Crystal record: Ti3VC2P2 (P3m1)

Ti3VC2P2 was built from Ti3VC2Sb2 (P3m1; itself a constructed crystal) by replacing Sb by P.

Method
Structure relaxed by r2SCAN in our DFT code. Relaxed separately: PBEsol (our DFT code).

Computing times, on virtual CPUs of a shared AMD EPYC server
Method | k-points | One run
r2SCAN (our DFT code) | 13×13×3 | 42 s on 1 CPU
PBEsol (our DFT code) | 13×13×3 | 27 s on 1 CPU
MS1 (VASP) | 13×13×3 | not given
r2SCAN+D3(BJ)+SOC (our DFT code) | 13×13×3 | 2 min on 1 CPU
HSE06 (our DFT code) | 11×11×3 | 56 s on 4 CPUs
HSE12 (our DFT code) | 11×11×3 | 55 s on 4 CPUs
PBEsol+DMFT (w2dynamics) | 14×14×4 | not given
One run is the wall time to compute the 8-atom cell from scratch, at fixed geometry with those k-points, plus any analysis of its bands, orbitals and charges, which differs between methods. DMFT's k-points and times are for primitive cells, which can have fewer atoms, and one run covers its bands and all the iterations of its loop.

The formation energy's elemental references include diamond-cubic C and orthorhombic P. The resistivity is only the part that phonons cause in a perfect, ordered crystal, by the Boltzmann equation with harmonic phonons and no thermal expansion. In tests, half of 74 compounds measured 1.1 to 2 times r2SCAN's value, or 1.2 to 2.1 times PBEsol's, in part from their defects. A quarter measured more, carbides often several times as much, and a few about a third less than was computed. The mean over directions is the inverse of the mean conductivity, and is near a polycrystal's value.

Structure
The crystal is trigonal (P3m1). Its primitive cell in JSON:
{"lattice_angstrom": [[3.1533, 0.0, 0.0], [-1.5766, 2.7308, 0.0], [0.0, 0.0, 11.2905]], "species": ["C", "C", "Ti", "Ti", "Ti", "V", "P", "P"], "fractional": [[0.6667, 0.3333, 0.4264], [0.6667, 0.3333, 0.9196], [0.0, 0.0, 0.0209], [0.0, 0.0, 0.323], [0.3333, 0.6667, 0.5297], [0.3333, 0.6667, 0.8244], [0.0, 0.0, 0.6836], [0.3333, 0.6667, 0.1723]]}

Properties
Property | Method and value
Formation energy (eV/atom) | r2SCAN gives −1.085, PBEsol gives −1.044
Volume per atom (Å³) | r2SCAN gives 12.15, PBEsol gives 11.83
Resistivity from phonons at 300 K (mean over directions), in μΩ cm | r2SCAN gives 43.0, PBEsol gives 53.7
Bulk modulus (GPa) | PBEsol gives 210

It has no band gap in r2SCAN, and the states at the Fermi level are mainly Ti d and V d. It has none in HSE06 or HSE12 either. Dynamical mean-field theory (PBEsol+DMFT in w2dynamics; U = 3.7 eV and J = 0.57 eV on Ti d; U = 4.9 eV and J = 0.64 eV on V d; a static U of 2 eV on P p) describes the paramagnet at 600 K. Such results depend on U and J, and some true Mott insulators stay metals. The paramagnet is a Fermi liquid. It has a mass enhancement of 1.1 and no large unscreened d moment.

Stability
At 0 K, r2SCAN finds no imaginary vibration in a supercell of 400 atoms.